Relaxed crystal structures

Dy3NiSn3 (C2/m), relaxed in r2SCAN:
{"group": "C2/m", "cell": {"a": 11.055, "b": 4.445, "c": 14.695, "beta": 109.65}, "sites": [["Dy", "4i", 0.0268, 0, 0.3839], ["Dy", "4i", 0.0922, 0, 0.9194], ["Dy", "4i", 0.2432, 0, 0.2338], ["Ni", "4i", 0.2554, 0, 0.608], ["Sn", "4i", 0.3495, 0, 0.4587], ["Sn", "4i", 0.3659, 0, 0.9234], ["Sn", "4i", 0.4649, 0, 0.7585]]}

Dy3NiSn3 (Imm2), relaxed in r2SCAN:
{"group": "Imm2", "cell": {"a": 4.322, "b": 4.344, "c": 18.777}, "sites": [["Dy", "2b", 0, 0.5, 0], ["Dy", "2a", 0, 0, 0.1947], ["Dy", "2a", 0, 0, 0.8349], ["Ni", "2b", 0, 0.5, 0.4353], ["Sn", "2b", 0, 0.5, 0.5638], ["Sn", "2a", 0, 0, 0.3657], ["Sn", "2a", 0, 0, 0.6684]]}

Y2Pd3Sn5 (Cmc21), relaxed in r2SCAN:
{"group": "Cmc2_1", "cell": {"a": 4.494, "b": 26.436, "c": 7.407}, "sites": [["Y", "4a", 0, 0.0237, 0], ["Y", "4a", 0, 0.3273, 0.0137], ["Pd", "4a", 0, 0.1051, 0.7401], ["Pd", "4a", 0, 0.2774, 0.5396], ["Pd", "4a", 0, 0.4496, 0.7762], ["Sn", "4a", 0, 0.0965, 0.3708], ["Sn", "4a", 0, 0.2036, 0.8188], ["Sn", "4a", 0, 0.2119, 0.2414], ["Sn", "4a", 0, 0.3813, 0.4901], ["Sn", "4a", 0, 0.4524, 0.1613]]}

Nb3Sn (Pm-3n), relaxed in PBEsol:
{"group": "Pm-3n", "cell": {"a": 5.259}, "sites": [["Nb", "6c", 0.25, 0, 0.5], ["Sn", "2a", 0, 0, 0]]}

MgPtSn2 (Cmcm), relaxed in r2SCAN:
{"group": "Cmcm", "cell": {"a": 4.168, "b": 9.946, "c": 8.266}, "sites": [["Mg", "4c", 0, 0.0699, 0.25], ["Pt", "4c", 0, 0.7817, 0.25], ["Sn", "8f", 0, 0.3593, 0.0473]]}

Cu2InSn2 (P4/nmm), relaxed in r2SCAN:
{"group": "P4/nmm", "origin": 2, "cell": {"a": 4.21, "c": 11.8}, "sites": [["In", "2c", 0.25, 0.25, 0.2402], ["Cu", "2a", 0.75, 0.25, 0], ["Cu", "2c", 0.25, 0.25, 0.6456], ["Sn", "2b", 0.75, 0.25, 0.5], ["Sn", "2c", 0.25, 0.25, 0.8641]]}
